Relaxed surfaces of Ba2NbO4 (I4/mmm)

Miller indices refer to the conventional cell with roughly a = 4.2 Å, c = 13.5 Å. A slab's termination, or an adsorbate's site, needn't be the most stable one. Unless it was free, the lattice is the bulk crystal's, which may come from another functional.

A (001) slab with C added as an adsorbate (8 Ba, 1 C, 4 Nb and 16 O atoms), relaxed in RPBE with the first 18 atoms held:
29
Lattice="4.1545 4.1545 0 -4.1545 4.1545 0 0 0 26.8096" pbc="T T F"
Ba 0 0 6.747
Ba 0 4.155 6.747
O -2.077 2.077 6.754
O 2.077 2.077 6.754
Nb -2.077 2.077 8.745
Nb 2.077 2.077 8.745
O 0 2.077 8.75
O -2.077 4.155 8.75
O 2.077 4.155 8.75
O 0 6.232 8.75
Ba 0 0 10.733
Ba 0 4.155 10.733
O -2.077 2.077 10.84
O 2.077 2.077 10.84
O 0 0 13.469
O 0 4.155 13.469
Ba -2.077 2.077 13.577
Ba 2.077 2.077 13.577
O 0 2.103 15.537
O -2.052 4.154 15.535
O 2.052 4.154 15.535
O 0 6.206 15.532
Nb 0 8.308 15.54
Nb 0 4.154 15.594
O 0 -0.001 17.515
O 0 4.161 17.563
Ba -2.076 6.228 17.867
Ba 2.076 6.228 17.867
C 0 0.001 18.857

A (001) slab with O added as an adsorbate (8 Ba, 4 Nb and 17 O atoms), relaxed in RPBE with the first 18 atoms held:
29
Lattice="4.1545 4.1545 0 -4.1545 4.1545 0 0 0 26.8096" pbc="T T F"
Ba 0 0 6.747
Ba 0 4.155 6.747
O -2.077 2.077 6.754
O 2.077 2.077 6.754
Nb -2.077 2.077 8.745
Nb 2.077 2.077 8.745
O 0 2.077 8.75
O -2.077 4.155 8.75
O 2.077 4.155 8.75
O 0 6.232 8.75
Ba 0 0 10.733
Ba 0 4.155 10.733
O -2.077 2.077 10.84
O 2.077 2.077 10.84
O 0 0 13.469
O 0 4.155 13.469
Ba -2.077 2.077 13.577
Ba 2.077 2.077 13.577
O -2.096 4.199 15.416
O 0.053 2.048 15.457
O 2.051 4.182 15.491
O -0.031 6.208 15.463
Nb 0.084 0.106 15.612
Nb 0.054 4.263 15.61
O -0.112 4.035 17.453
O 0.078 8.203 17.466
Ba 2.097 2.371 17.873
Ba -2.073 3.104 19.232
O -2.063 5.212 19.824

A (001) slab (8 Ba, 4 Nb and 16 O atoms), relaxed in RPBE with the first 18 atoms held:
28
Lattice="4.1545 4.1545 0 -4.1545 4.1545 0 0 0 26.8096" pbc="T T F"
Ba 0 0 6.747
Ba 0 4.155 6.747
O -2.077 2.077 6.754
O 2.077 2.077 6.754
Nb -2.077 2.077 8.745
Nb 2.077 2.077 8.745
O 0 2.077 8.75
O -2.077 4.155 8.75
O 2.077 4.155 8.75
O 0 6.232 8.75
Ba 0 0 10.733
Ba 0 4.155 10.733
O -2.077 2.077 10.84
O 2.077 2.077 10.84
O 0 0 13.469
O 0 4.155 13.469
Ba -2.077 2.077 13.577
Ba 2.077 2.077 13.577
Nb 0 0.004 15.564
O 0.001 2.077 15.561
O -2.077 4.158 15.56
Nb 0 4.159 15.564
O 2.077 4.159 15.561
O -0.001 6.232 15.56
Ba -2.078 2.097 17.566
Ba 2.079 2.096 17.567
O -0.001 4.14 17.558
O 0 8.292 17.558

A (001) slab with Cl added as an adsorbate (8 Ba, 1 Cl, 4 Nb and 16 O atoms), relaxed in RPBE with the first 18 atoms held:
29
Lattice="4.1545 4.1545 0 -4.1545 4.1545 0 0 0 26.8096" pbc="T T F"
Ba 0 0 6.747
Ba 0 4.155 6.747
O -2.077 2.077 6.754
O 2.077 2.077 6.754
Nb -2.077 2.077 8.745
Nb 2.077 2.077 8.745
O 0 2.077 8.75
O -2.077 4.155 8.75
O 2.077 4.155 8.75
O 0 6.232 8.75
Ba 0 0 10.733
Ba 0 4.155 10.733
O -2.077 2.077 10.84
O 2.077 2.077 10.84
O 0 0 13.469
O 0 4.155 13.469
Ba -2.077 2.077 13.577
Ba 2.077 2.077 13.577
O 2.077 4.155 15.371
O 0 2.077 15.524
O 0 6.232 15.524
O -2.077 4.155 15.635
Nb 0.03 4.155 15.56
Nb 4.125 4.155 15.56
O 0.233 4.155 17.465
O 3.922 4.155 17.465
Ba -2.077 2.13 17.772
Ba -2.077 6.179 17.772
Cl -2.077 4.155 20.023

A (001) slab with Cl added as an adsorbate (8 Ba, 1 Cl, 4 Nb and 16 O atoms), relaxed in RPBE with the first 18 atoms held:
29
Lattice="4.1545 4.1545 0 -4.1545 4.1545 0 0 0 26.8096" pbc="T T F"
Ba 0 0 6.747
Ba 0 4.155 6.747
O -2.077 2.077 6.754
O 2.077 2.077 6.754
Nb -2.077 2.077 8.745
Nb 2.077 2.077 8.745
O 0 2.077 8.75
O -2.077 4.155 8.75
O 2.077 4.155 8.75
O 0 6.232 8.75
Ba 0 0 10.733
Ba 0 4.155 10.733
O -2.077 2.077 10.84
O 2.077 2.077 10.84
O 0 0 13.469
O 0 4.155 13.469
Ba -2.077 2.077 13.577
Ba 2.077 2.077 13.577
O 2.086 4.14 15.455
O -0.014 6.24 15.455
O -0.014 2.073 15.557
O -2.082 4.14 15.557
Nb -0.017 4.137 15.551
Nb 4.114 4.114 15.551
O 0.135 4.29 17.437
O 4.154 4.154 17.505
Ba 1.995 6.149 17.687
Ba 1.848 1.848 17.993
Cl -1.007 3.147 20.128
